Relaxed structures from a DFT study of the reaction Si-CH3 + H2 → Si-H + CH4 of one molecule with one Si-CH3 bond in organosilicate glass (SiCOH) with one methyl group to three Si (modelled as Si30C10O55H30)

They can include metastable forms, forms that only their symmetry keeps from distorting, and reference structures, such as a clean host or a free molecule. Many lattices were held, and may come from another functional. Learned potentials proposed many of the starting structures, and made any amorphous part.

A cell of the film with the gas or its products, at a minimum along the reaction's path (10 C, 32 H, 55 O and 30 Si atoms), relaxed in r2SCAN+rVV10:
127
Lattice="11.9512 -0.0943 0.067 -0.0942 12.1278 0.0674 0.0664 0.0679 11.9111" pbc="T T T"
O 2.607 5.882 0.115
Si 2.774 2.4 0.189
Si 9.541 11.766 0.286
O 2.995 10.664 0.402
O 8.786 3.628 0.608
Si 8.392 5.212 0.627
C 7.86 11.092 0.571
O 3.491 1.09 0.818
O 9.765 6.089 0.818
H 7.899 10.047 0.893
O 1.861 3.05 1.336
O 0.36 6.887 1.259
H 7.319 11.669 1.327
H 4.479 8.199 1.378
O 11.572 4.317 1.467
Si 2.765 11.833 1.498
O 10.513 11.563 1.59
Si 11.068 5.824 1.732
O 1.163 12.052 1.656
H 6.296 5.003 1.856
C 7.24 5.537 2.017
H 4.544 7.79 1.996
O 11.543 1.831 2.098
Si 0.477 3.262 2.11
H 7.015 6.604 2.101
Si 11.784 0.248 2.266
H 7.671 5.201 2.967
H 4.575 11.149 3.023
H 4.289 2.615 3.069
H 9.752 8.639 3.05
C 3.493 11.293 3.092
H 5.304 1.177 3.226
O 10.656 5.99 3.287
H 3.046 10.325 3.348
H 8.627 10.978 3.348
H 11.483 8.531 3.396
H 6.001 2.776 3.484
C 5.105 2.163 3.644
O 0.848 3.64 3.628
H 10.657 10.074 3.551
C 10.547 9.005 3.709
H 5.508 5.95 3.829
O 11.78 -0.057 3.851
H 8.124 0.411 3.868
H 3.276 11.985 3.911
H 7.022 11.091 4.089
C 8.053 11.462 4.141
H 4.819 7.312 4.712
O 2.72 5.075 4.778
C 5.262 6.318 4.827
Si 10.575 5.71 4.88
Si 1.27 4.393 4.988
O 10.787 2.06 5.148
O 9.632 4.423 5.194
Si 11.411 0.568 5.293
O 0.129 5.487 5.346
Si 4.744 2.174 5.447
H 6.195 6.42 5.39
Si 10.194 8.628 5.47
O 9.948 7.01 5.614
Si 4.092 5.191 5.664
O 3.301 1.509 5.843
Si 8.737 11.117 5.821
O 8.302 2.247 5.922
O 4.735 3.724 5.936
Si 9.736 2.994 5.956
O 8.906 9.496 6.031
O 10.229 11.74 6.048
O 0.805 0.736 6.113
O 1.392 3.323 6.197
O 5.862 1.341 6.273
H 4.452 9.025 6.401
O 11.489 9.021 6.372
Si 1.9 1.832 6.582
Si 7.364 1.302 6.863
O 7.777 11.878 6.907
H 4.283 10.679 7.009
O 3.696 5.771 7.115
C 4.451 9.638 7.308
O 10.239 3.186 7.477
Si 0.062 9.214 7.818
O 1.675 9.271 7.777
H 5.444 9.573 7.762
O 1.266 6.024 8.12
H 5.855 6.778 8.102
O 2.053 1.753 8.19
O 7.426 1.904 8.346
H 7.617 6.62 8.258
Si 2.852 6.066 8.433
Si 3.14 9.095 8.466
O 11.425 10.429 8.626
O 11.488 7.841 8.734
C 6.687 6.798 8.809
Si 10.67 3.714 8.939
O 10.745 5.332 8.932
O 3.277 7.54 8.949
H 5.063 0.59 8.987
Si 0.018 6.456 9.07
H 4.129 2.061 9.241
H 6.747 7.801 9.244
O 0.198 3.284 9.266
Si 1.078 1.951 9.474
O 6.359 4.053 9.495
O 0.058 0.714 9.587
C 4.968 1.478 9.621
Si 6.531 2.433 9.605
O 3.186 4.996 9.599
O 3.203 9.955 9.844
O 9.608 3.224 10.03
Si 11.608 11.196 10.031
Si 6.51 5.546 10.137
H 4.734 1.131 10.629
O 0.515 6.462 10.609
O 1.958 2.052 10.814
O 0.867 10.659 10.82
O 7.404 2.136 10.95
O 10.261 11.087 10.907
Si 3.742 5.117 11.123
O 7.812 5.658 11.103
O 5.197 5.815 11.098
Si 2.267 9.944 11.162
Si 8.908 2.591 11.341
H 7.352 11.207 11.551
O 3.916 3.608 11.702
O 1.965 8.445 11.665
O 9.712 1.303 11.847
Si 1.404 6.957 11.866

A cell of the film with the gas or its products, at a minimum along the reaction's path (10 C, 32 H, 55 O and 30 Si atoms), relaxed in r2SCAN+rVV10:
127
Lattice="11.9512 -0.0943 0.067 -0.0942 12.1278 0.0674 0.0664 0.0679 11.9111" pbc="T T T"
Si 2.835 2.486 0.124
O 2.703 5.97 0.071
Si 9.667 11.805 0.247
O 3.085 10.679 0.369
O 8.844 3.658 0.581
Si 8.452 5.243 0.587
C 7.995 11.122 0.564
O 3.544 1.145 0.691
O 9.828 6.114 0.777
H 8.046 10.082 0.901
O 0.426 6.899 1.217
O 1.963 3.123 1.311
H 7.453 11.705 1.313
O 11.628 4.332 1.431
Si 2.903 11.887 1.424
O 10.684 11.578 1.513
Si 11.129 5.844 1.692
H 6.358 5.012 1.814
O 1.332 12.046 1.771
O 11.681 1.838 2.038
C 7.285 5.575 1.964
H 7.03 6.638 2.017
Si 0.564 3.298 2.072
Si 11.909 0.262 2.258
H 3.675 11.58 2.625
H 4.42 2.348 2.94
H 7.717 5.276 2.926
H 2.044 8.925 2.881
H 9.77 8.698 3.025
O 10.712 6.024 3.244
H 5.302 0.861 3.322
H 11.502 8.537 3.345
H 8.773 11.072 3.31
H 6.135 2.422 3.364
H 10.729 10.105 3.509
C 5.189 1.914 3.588
O 0.895 3.675 3.597
H 5.463 6.153 3.738
C 10.587 9.039 3.67
O 11.795 -0.019 3.84
H 8.175 0.462 3.836
C 2.265 9.018 3.948
H 7.14 11.093 3.984
H 3.329 9.226 4.074
C 8.148 11.512 4.089
H 1.683 9.835 4.378
H 2.008 8.085 4.454
O 2.731 5.173 4.714
Si 10.605 5.75 4.836
C 5.263 6.437 4.774
H 4.807 7.431 4.76
Si 1.308 4.447 4.948
O 10.824 2.117 5.12
O 9.65 4.47 5.139
Si 11.445 0.625 5.278
O 0.15 5.518 5.318
H 6.22 6.499 5.302
Si 4.797 2.167 5.362
Si 10.242 8.67 5.433
Si 4.133 5.232 5.557
O 9.983 7.053 5.57
O 4.805 3.761 5.667
O 3.345 1.552 5.793
Si 8.788 11.165 5.785
O 8.333 2.285 5.878
Si 9.758 3.048 5.913
O 8.96 9.545 5.996
O 0.844 0.802 6.091
O 10.269 11.803 6.051
O 1.461 3.384 6.157
O 5.888 1.418 6.299
O 11.536 9.054 6.34
H 4.593 9.12 6.368
Si 1.957 1.888 6.539
Si 7.406 1.343 6.834
O 7.797 11.912 6.85
H 4.339 10.767 6.965
O 3.766 5.675 7.067
C 4.541 9.734 7.271
O 10.246 3.26 7.435
O 1.761 9.307 7.701
Si 0.147 9.259 7.771
H 5.522 9.709 7.754
H 5.959 6.747 8.009
O 2.13 1.816 8.148
O 1.337 6.078 8.058
H 7.721 6.591 8.179
O 7.516 1.924 8.323
Si 2.927 6.085 8.357
Si 3.225 9.135 8.394
O 11.544 10.487 8.579
C 6.788 6.787 8.72
O 11.584 7.901 8.714
O 3.392 7.566 8.817
Si 10.715 3.781 8.887
O 10.803 5.399 8.879
H 5.156 0.591 8.978
Si 0.095 6.501 9.022
H 6.847 7.802 9.124
H 4.219 2.067 9.189
O 0.255 3.356 9.167
Si 1.134 2.032 9.412
O 0.117 0.793 9.529
O 6.431 4.065 9.47
C 5.053 1.491 9.593
Si 6.615 2.447 9.581
O 3.233 5.053 9.563
O 3.268 9.958 9.798
O 9.69 3.278 10.009
Si 11.702 11.27 9.976
Si 6.594 5.571 10.079
H 4.805 1.165 10.605
O 0.594 6.474 10.562
O 1.987 2.172 10.765
O 0.978 10.784 10.782
O 10.353 11.136 10.845
O 7.497 2.147 10.92
O 5.276 5.878 11.021
Si 3.819 5.19 11.07
O 7.887 5.687 11.055
Si 2.337 9.989 11.116
Si 8.994 2.623 11.314
H 7.483 11.216 11.546
O 3.993 3.68 11.65
O 1.967 8.506 11.614
O 9.817 1.346 11.824
Si 1.464 6.997 11.82

A cell of the film after the reaction, with the volatile product taken out (9 C, 28 H, 55 O and 30 Si atoms), relaxed in r2SCAN+rVV10:
122
Lattice="11.9512 -0.0943 0.067 -0.0942 12.1278 0.0674 0.0664 0.0679 11.9111" pbc="T T T"
Si 2.833 2.482 0.128
O 2.701 5.965 0.075
Si 9.659 11.804 0.246
O 3.083 10.673 0.377
O 8.844 3.655 0.582
Si 8.448 5.239 0.587
C 7.986 11.119 0.553
O 3.541 1.141 0.695
O 9.823 6.113 0.775
H 8.039 10.079 0.89
O 0.422 6.904 1.217
O 1.96 3.119 1.314
H 7.44 11.699 1.301
O 11.631 4.338 1.429
Si 2.885 11.887 1.422
O 10.662 11.583 1.524
Si 11.125 5.847 1.69
O 1.31 12.05 1.745
H 6.355 5.002 1.813
O 11.668 1.845 2.032
C 7.28 5.569 1.963
H 7.02 6.631 2.014
Si 0.56 3.299 2.071
Si 11.895 0.27 2.254
H 3.634 11.578 2.639
H 4.412 2.342 2.939
H 7.711 5.273 2.926
H 9.872 8.673 2.999
O 10.704 6.023 3.241
H 5.285 0.851 3.322
H 8.791 11.069 3.301
H 6.129 2.406 3.355
H 11.594 8.568 3.392
H 10.763 10.111 3.52
C 5.181 1.905 3.585
O 0.891 3.67 3.599
H 5.457 6.171 3.742
C 10.649 9.042 3.678
O 11.802 -0.006 3.838
H 8.193 0.462 3.819
H 7.154 11.094 3.967
C 8.162 11.512 4.076
O 2.731 5.168 4.71
Si 10.602 5.751 4.834
C 5.249 6.452 4.776
H 4.78 7.441 4.762
Si 1.305 4.447 4.947
O 10.823 2.123 5.12
O 9.644 4.473 5.143
Si 11.449 0.632 5.278
O 0.146 5.517 5.315
H 6.203 6.527 5.308
Si 4.797 2.168 5.359
Si 10.258 8.67 5.432
Si 4.131 5.231 5.554
O 9.984 7.056 5.566
O 4.816 3.765 5.654
O 3.345 1.562 5.798
Si 8.796 11.167 5.774
O 8.332 2.286 5.879
Si 9.756 3.05 5.914
O 8.972 9.547 5.98
O 10.273 11.807 6.049
O 0.843 0.811 6.096
O 1.458 3.39 6.162
O 5.888 1.418 6.296
O 11.546 9.046 6.349
H 4.568 9.172 6.347
Si 1.956 1.896 6.544
Si 7.405 1.339 6.831
O 7.798 11.909 6.838
H 4.351 10.796 7.015
O 3.762 5.66 7.068
C 4.539 9.749 7.276
O 10.245 3.258 7.437
O 1.764 9.308 7.72
H 5.527 9.688 7.741
Si 0.15 9.257 7.782
H 5.957 6.742 8.008
O 1.336 6.081 8.061
O 2.128 1.821 8.152
H 7.718 6.591 8.18
O 7.514 1.913 8.323
Si 2.927 6.081 8.358
Si 3.232 9.133 8.401
O 11.54 10.486 8.582
C 6.785 6.784 8.72
O 11.585 7.901 8.727
O 3.402 7.561 8.811
Si 10.712 3.781 8.888
O 10.802 5.399 8.878
H 5.15 0.588 8.978
Si 0.094 6.499 9.027
H 6.841 7.799 9.126
H 4.215 2.065 9.191
O 0.25 3.355 9.175
Si 1.131 2.032 9.416
O 0.116 0.791 9.531
O 6.428 4.061 9.463
C 5.049 1.489 9.594
Si 6.612 2.443 9.578
O 3.228 5.05 9.566
O 3.283 9.951 9.808
O 9.683 3.281 10.008
Si 11.704 11.268 9.979
Si 6.591 5.566 10.076
H 4.803 1.163 10.606
O 0.593 6.462 10.566
O 1.985 2.169 10.769
O 0.985 10.78 10.777
O 7.491 2.149 10.919
O 10.358 11.132 10.854
O 5.274 5.872 11.02
Si 3.816 5.186 11.072
O 7.883 5.68 11.054
Si 2.341 9.983 11.118
Si 8.99 2.623 11.312
H 7.478 11.212 11.533
O 1.967 8.499 11.608
O 3.99 3.677 11.652
O 9.812 1.343 11.816
Si 1.462 6.993 11.822

A cell of the film after the reaction, with the volatile product taken out (9 C, 28 H, 55 O and 30 Si atoms), relaxed in r2SCAN+rVV10:
122
Lattice="11.9512 -0.0943 0.067 -0.0942 12.1278 0.0674 0.0664 0.0679 11.9111" pbc="T T T"
Si 2.725 2.513 0.217
O 2.606 5.999 0.171
Si 9.558 11.834 0.344
O 2.968 10.701 0.468
O 8.732 3.69 0.683
Si 8.342 5.276 0.675
C 7.888 11.144 0.657
O 3.428 1.17 0.786
O 9.721 6.144 0.863
H 7.944 10.105 0.996
O 0.321 6.921 1.314
O 1.853 3.154 1.402
H 7.34 11.724 1.405
O 11.516 4.358 1.52
Si 2.788 11.912 1.519
O 10.575 11.603 1.608
Si 11.019 5.87 1.781
H 6.248 5.053 1.906
O 1.221 12.07 1.877
C 7.17 5.628 2.042
O 11.571 1.866 2.125
H 6.905 6.69 2.063
Si 0.453 3.325 2.163
Si 11.795 0.291 2.355
H 3.562 11.599 2.719
H 4.35 2.346 3.016
H 7.601 5.361 3.013
H 9.749 8.714 3.098
O 10.593 6.045 3.332
H 5.201 0.851 3.433
H 8.704 11.095 3.396
H 6.06 2.398 3.462
H 11.471 8.573 3.481
H 10.672 10.132 3.618
C 5.102 1.91 3.681
O 0.781 3.7 3.689
H 5.283 6.254 3.811
C 10.537 9.065 3.772
O 11.673 0.019 3.937
H 8.116 0.495 3.907
H 7.063 11.137 4.05
C 8.074 11.545 4.165
O 2.613 5.204 4.805
Si 10.486 5.775 4.925
C 5.125 6.497 4.864
H 4.672 7.492 4.909
Si 1.191 4.477 5.04
O 10.714 2.152 5.225
O 9.528 4.498 5.233
Si 11.337 0.659 5.379
Si 4.695 2.198 5.446
O 0.029 5.542 5.409
H 6.103 6.539 5.355
Si 10.145 8.694 5.526
Si 4.019 5.263 5.639
O 4.712 3.799 5.715
O 9.865 7.08 5.654
O 3.237 1.599 5.877
Si 8.689 11.196 5.869
O 8.219 2.311 5.973
Si 9.642 3.079 6.011
O 8.861 9.575 6.073
O 0.74 0.837 6.183
O 10.164 11.837 6.159
O 1.346 3.418 6.252
O 5.773 1.459 6.406
O 11.43 9.063 6.449
H 4.41 9.262 6.41
Si 1.851 1.925 6.63
Si 7.294 1.366 6.927
O 7.679 11.935 6.924
O 3.657 5.671 7.161
H 4.262 10.859 7.156
C 4.423 9.795 7.365
O 10.123 3.294 7.535
O 1.652 9.339 7.809
H 5.42 9.684 7.801
Si 0.039 9.283 7.879
H 5.849 6.767 8.096
O 2.027 1.848 8.238
O 1.232 6.111 8.153
H 7.611 6.617 8.262
O 7.416 1.932 8.422
Si 2.824 6.11 8.446
Si 3.121 9.166 8.489
O 11.428 10.514 8.675
C 6.679 6.809 8.806
O 11.484 7.93 8.835
O 3.303 7.593 8.886
Si 10.605 3.81 8.984
O 10.698 5.428 8.975
H 5.06 0.6 9.095
Si 11.944 6.43 9.192
H 6.735 7.824 9.212
H 4.118 2.078 9.27
O 0.146 3.383 9.253
Si 1.029 2.061 9.501
O 6.328 4.085 9.551
O 11.964 0.726 9.685
C 4.95 1.512 9.692
Si 6.512 2.468 9.673
O 3.124 5.086 9.661
O 3.167 9.976 9.9
O 9.589 3.306 10.114
Si 11.593 11.299 10.069
Si 6.49 5.591 10.163
H 4.696 1.204 10.707
O 0.495 6.478 10.662
O 1.879 2.202 10.856
O 0.869 10.809 10.873
O 10.244 11.172 10.939
O 7.389 2.18 11.017
O 7.786 5.707 11.135
O 5.177 5.897 11.111
Si 3.716 5.216 11.165
Si 2.226 10.011 11.21
Si 8.886 2.654 11.416
H 7.377 11.233 11.638
O 3.886 3.705 11.743
O 1.852 8.527 11.701
O 9.704 1.375 11.929
Si 1.36 7.017 11.918

A cell of the film after the gas was taken out (10 C, 30 H, 55 O and 30 Si atoms), relaxed in r2SCAN+rVV10:
125
Lattice="11.9512 -0.0943 0.067 -0.0942 12.1278 0.0674 0.0664 0.0679 11.9111" pbc="T T T"
O 2.629 5.902 0.121
Si 2.773 2.406 0.193
Si 9.549 11.767 0.288
O 2.998 10.667 0.409
O 8.788 3.63 0.604
Si 8.394 5.215 0.618
C 7.867 11.096 0.574
O 3.489 1.095 0.822
O 9.765 6.092 0.819
H 7.906 10.052 0.901
O 1.857 3.054 1.34
O 0.367 6.876 1.269
H 7.323 11.676 1.325
O 11.563 4.312 1.473
Si 2.768 11.838 1.503
O 10.519 11.558 1.592
Si 11.067 5.822 1.736
O 1.166 12.056 1.665
H 6.299 4.972 1.837
C 7.225 5.536 1.995
O 11.541 1.828 2.103
Si 0.473 3.26 2.115
H 6.968 6.598 2.057
Si 11.786 0.246 2.273
H 7.656 5.229 2.955
H 4.575 11.13 3.026
H 4.297 2.598 3.057
H 9.776 8.631 3.053
C 3.495 11.293 3.096
H 5.311 1.16 3.23
O 10.65 5.99 3.289
H 8.653 10.988 3.341
H 11.504 8.528 3.417
H 3.032 10.332 3.352
H 6.008 2.763 3.473
C 5.112 2.151 3.637
O 0.84 3.636 3.635
H 10.671 10.069 3.561
C 10.563 8.999 3.719
H 5.437 5.993 3.796
O 11.776 -0.058 3.858
H 8.12 0.407 3.864
H 3.291 11.986 3.916
H 7.041 11.07 4.067
C 8.065 11.458 4.131
H 4.775 7.341 4.719
O 2.703 5.084 4.78
C 5.226 6.348 4.807
Si 10.563 5.707 4.881
Si 1.258 4.393 4.994
O 10.783 2.06 5.155
O 9.619 4.419 5.189
Si 11.409 0.568 5.299
H 6.178 6.445 5.339
Si 4.744 2.182 5.438
O 0.114 5.483 5.353
Si 10.194 8.622 5.477
O 9.935 7.006 5.617
Si 4.082 5.201 5.655
O 3.298 1.526 5.836
Si 8.737 11.115 5.816
O 8.298 2.244 5.926
O 4.743 3.739 5.902
Si 9.729 2.995 5.958
O 8.905 9.495 6.029
O 0.805 0.74 6.117
O 10.227 11.739 6.055
O 1.385 3.328 6.205
O 5.854 1.352 6.278
H 4.457 9.033 6.408
O 11.483 9.007 6.389
Si 1.899 1.837 6.583
Si 7.357 1.296 6.862
O 7.765 11.871 6.894
H 4.281 10.687 7.015
O 3.694 5.755 7.119
C 4.453 9.646 7.314
O 10.233 3.197 7.477
Si 0.065 9.211 7.831
O 1.679 9.267 7.783
H 5.446 9.584 7.768
O 1.269 6.031 8.125
H 5.857 6.74 8.078
O 2.059 1.754 8.191
H 7.621 6.603 8.239
O 7.428 1.882 8.351
Si 2.855 6.065 8.436
Si 3.144 9.095 8.471
O 11.435 10.433 8.631
C 6.688 6.778 8.787
O 11.495 7.846 8.76
Si 10.672 3.718 8.939
O 10.748 5.336 8.94
O 3.29 7.538 8.947
H 5.051 0.589 8.992
Si 0.023 6.456 9.082
H 6.737 7.786 9.21
H 4.132 2.067 9.258
O 0.202 3.288 9.257
Si 1.082 1.956 9.473
O 6.37 4.039 9.493
O 0.059 0.721 9.589
C 4.968 1.475 9.63
Si 6.537 2.42 9.609
O 3.183 4.998 9.607
O 3.204 9.951 9.851
O 9.614 3.219 10.031
Si 11.614 11.202 10.034
Si 6.52 5.537 10.126
H 4.738 1.125 10.639
O 0.526 6.449 10.62
O 1.959 2.064 10.815
O 0.875 10.672 10.826
O 10.266 11.088 10.909
O 7.413 2.125 10.953
Si 3.751 5.122 11.127
O 7.825 5.658 11.087
O 5.21 5.809 11.089
Si 2.27 9.948 11.169
Si 8.915 2.588 11.343
H 7.362 11.204 11.552
O 3.917 3.615 11.711
O 1.952 8.453 11.675
O 9.723 1.305 11.854
Si 1.41 6.958 11.874

A cell of the film with the gas or its products, at a minimum along the reaction's path (10 C, 32 H, 55 O and 30 Si atoms), relaxed in r2SCAN+rVV10:
127
Lattice="11.9381 -0.1924 -0.2767 -0.1928 12.2302 -0.2485 -0.2786 -0.251 11.684" pbc="T T T"
Si 3.579 7.621 -0.234
C 9.148 9.605 -0.239
O 3.07 9.157 -0.144
O 1.33 11.095 -0.039
O 5.846 3.185 0.084
O 3.388 4.157 0.077
O 0.802 4.535 0.063
O 2.392 6.603 0.16
Si 7.452 10.111 0.235
H 0.115 1.522 0.293
Si 4.286 2.836 0.335
Si 2.2 5.073 0.694
O 10.4 5.102 0.698
O 4.82 7.338 0.745
H 9.779 9.582 0.652
O 7.798 4.797 0.755
O 7.462 11.518 1.073
C 0.637 1.375 1.241
H 1.538 1.993 1.226
O 6.818 8.999 1.237
Si 0.892 11.856 1.318
H 9.451 2.208 1.539
Si 9.153 4.658 1.639
H 11.727 7.637 1.571
O 11.586 10.82 1.68
O 4.151 2.461 1.93
Si 5.781 7.946 1.871
H 0 1.75 2.047
H 1.429 8.39 2.227
C 9.416 2.973 2.323
O 2.088 11.812 2.448
Si 6.672 12.031 2.378
O 6.472 1.353 2.479
C 2.173 5.004 2.533
O 6.593 6.743 2.549
C 0.41 8.294 2.621
O 5.291 11.201 2.602
H 10.36 2.936 2.877
H 2.061 3.972 2.88
H 1.344 5.593 2.934
O 9.005 5.722 2.867
Si 11.676 9.723 2.885
H 8.612 2.699 3.013
H 3.105 5.4 2.952
O 4.862 8.642 3.013
Si 5.27 2.263 3.07
O 10.156 9.564 3.42
O 5.929 3.676 3.515
H 0.455 7.62 3.485
Si 7.774 6.472 3.605
Si 4.856 10.092 3.709
O 7.597 11.837 3.697
Si 2.104 11.359 4.012
O 8.301 7.855 4.229
O 3.385 10.401 4.271
O 0.723 10.567 4.312
O 4.625 1.596 4.398
Si 9.391 8.946 4.691
O 7.157 5.585 4.812
O 5.965 10.147 4.903
Si 6.287 4.244 4.988
Si 7.315 11.047 5.082
O 2.439 0.415 5.247
H 10.19 5.171 5.179
O 8.589 10.135 5.437
Si 3.743 1.25 5.712
O 10.479 8.298 5.673
O 7.199 3.123 5.771
O 4.893 4.556 5.768
C 10.144 5.488 6.226
O 0.711 7.053 6.405
O 7.271 -0.141 6.536
O 3.295 2.599 6.489
H 9.092 5.596 6.506
Si 11.056 7.051 6.518
O 4.64 0.337 6.704
Si 3.74 4.115 6.833
H 10.567 4.684 6.839
O 2.421 5.054 6.792
H 7.416 8.985 7.253
Si 7.402 3.009 7.383
Si 1.88 6.476 7.367
O 3.157 7.481 7.429
Si 6.052 0.334 7.494
O 6.39 1.857 7.944
O 6.993 4.478 7.918
O 8.884 2.705 7.961
O 10.969 7.486 8.091
O 5.588 6.64 8.201
H 8.492 9.996 8.226
O 4.397 4.263 8.319
C 7.631 9.324 8.269
H 2.253 9.717 8.289
Si 4.342 7.631 8.526
O 5.782 11.572 8.51
O 4.836 9.151 8.563
Si 5.741 5.11 8.709
H 7.925 8.436 8.838
H 1.234 11.07 8.782
O 1.218 6.367 8.86
Si 6.116 10.052 9.013
C 2.076 10.438 9.091
H 2.959 11.075 9.168
H 8.786 0.143 9.485
H 10.52 0.505 9.5
Si 9.154 2.543 9.584
Si 0 7.205 9.581
C 9.553 0.784 9.933
H 3.776 1.425 9.902
O 3.775 7.108 9.937
O 10.346 3.539 10.048
O 7.792 2.996 10.349
O 6.066 5.022 10.284
O 11.117 6.051 10.297
O 0.482 8.509 10.398
O 6.191 10.05 10.635
H 6.528 0.657 10.672
Si 1.606 9.663 10.691
H 9.336 10.041 10.733
C 3.509 1.19 10.939
H 9.575 0.572 11.007
H 2.436 0.989 10.971
Si 11.005 4.628 11.047
H 8.87 8.352 11.003
H 4.043 0.277 11.224
Si 6.739 3.87 11.212
H 6.803 0.59 11.356

A cell of the film with the gas or its products, at a minimum along the reaction's path (10 C, 32 H, 55 O and 30 Si atoms), relaxed in r2SCAN+rVV10:
127
Lattice="11.9381 -0.1924 -0.2767 -0.1928 12.2302 -0.2485 -0.2786 -0.251 11.684" pbc="T T T"
Si 3.501 7.659 -0.173
C 9.071 9.708 -0.18
O 2.952 9.179 -0.046
O 1.236 11.134 0.022
O 5.764 3.102 0.07
O 3.312 4.14 0.107
O 0.725 4.557 0.122
O 2.345 6.603 0.206
H 0.022 1.562 0.347
Si 7.366 10.201 0.275
Si 4.2 2.809 0.37
Si 2.141 5.073 0.734
O 10.297 5.096 0.733
H 9.704 9.751 0.708
O 7.702 4.704 0.842
O 4.762 7.4 0.785
O 7.348 11.629 1.079
C 0.553 1.421 1.291
H 1.453 2.039 1.265
O 6.743 9.091 1.288
Si 0.809 11.905 1.377
H 11.635 7.697 1.611
H 9.426 2.193 1.68
Si 9.077 4.638 1.705
O 11.506 10.873 1.748
Si 5.72 8.016 1.908
O 4.084 2.473 1.976
H -0.077 1.801 2.101
H 1.344 8.43 2.268
C 9.394 2.984 2.438
O 2.006 11.868 2.506
O 6.419 1.425 2.585
C 2.129 5.009 2.574
O 6.543 6.807 2.562
Si 6.793 -0.135 2.673
C 0.326 8.339 2.664
O 5.215 11.268 2.653
H 1.992 3.982 2.929
O 8.918 5.729 2.909
Si 11.604 9.769 2.945
H 10.349 2.984 2.974
H 3.076 5.381 2.983
H 1.321 5.624 2.979
Si 5.187 2.315 3.137
O 4.796 8.697 3.055
H 8.608 2.721 3.153
H 0.366 7.655 3.521
O 10.09 9.615 3.487
O 5.814 3.745 3.574
Si 7.702 6.512 3.635
O 7.544 11.846 3.723
Si 4.784 10.148 3.752
Si 2.03 11.408 4.068
O 8.248 7.887 4.256
O 3.313 10.451 4.316
O 0.656 10.605 4.37
O 4.537 1.652 4.463
Si 9.321 8.98 4.746
O 7.056 5.655 4.849
O 5.889 10.193 4.948
Si 6.199 4.309 5.042
Si 7.245 11.083 5.12
H 10.141 5.205 5.213
O 2.362 0.457 5.313
O 8.506 10.158 5.492
O 10.404 8.324 5.729
Si 3.666 1.292 5.78
O 7.135 3.198 5.811
O 4.816 4.607 5.846
C 10.084 5.513 6.262
H 9.028 5.62 6.53
O 0.646 7.095 6.471
O 7.2 -0.093 6.565
O 3.225 2.637 6.568
Si 10.987 7.078 6.573
O 4.567 0.369 6.76
Si 3.668 4.154 6.911
H 10.499 4.704 6.874
O 2.343 5.084 6.872
H 10.911 11.185 7.214
H 7.374 9.016 7.324
Si 7.337 3.061 7.423
Si 1.816 6.516 7.434
Si 5.988 0.383 7.536
O 3.107 7.505 7.48
H 10.879 10.495 7.492
O 6.315 1.911 7.964
O 8.816 2.734 7.997
O 6.932 4.521 7.984
O 10.886 7.507 8.148
O 5.534 6.675 8.306
C 7.582 9.38 8.333
H 8.436 10.059 8.275
O 4.33 4.306 8.395
H 2.144 9.721 8.362
Si 4.285 7.679 8.582
O 4.786 9.198 8.585
O 5.739 11.638 8.567
Si 5.681 5.137 8.791
O 1.152 6.421 8.928
H 7.881 8.508 8.923
H 1.212 11.128 8.867
Si 6.056 10.108 9.052
C 2.014 10.445 9.17
H 2.934 11.029 9.246
H 8.715 0.153 9.502
H 10.453 0.486 9.546
Si 9.092 2.546 9.616
Si -0.084 7.235 9.643
C 9.485 0.785 9.96
H 3.623 1.401 9.952
O 3.692 7.19 9.992
O 10.278 3.546 10.088
O 11.04 6.064 10.35
O 7.725 2.957 10.396
O 6.01 5.006 10.364
O 0.375 8.543 10.467
O 6.102 10.113 10.675
Si 1.508 9.688 10.767
H 9.243 10.111 10.751
H 9.484 0.579 11.036
C 3.407 1.152 10.997
H 2.346 0.907 11.071
Si 10.925 4.637 11.096
H 8.814 8.431 11.12
H 3.989 0.259 11.254
Si 6.665 3.817 11.264
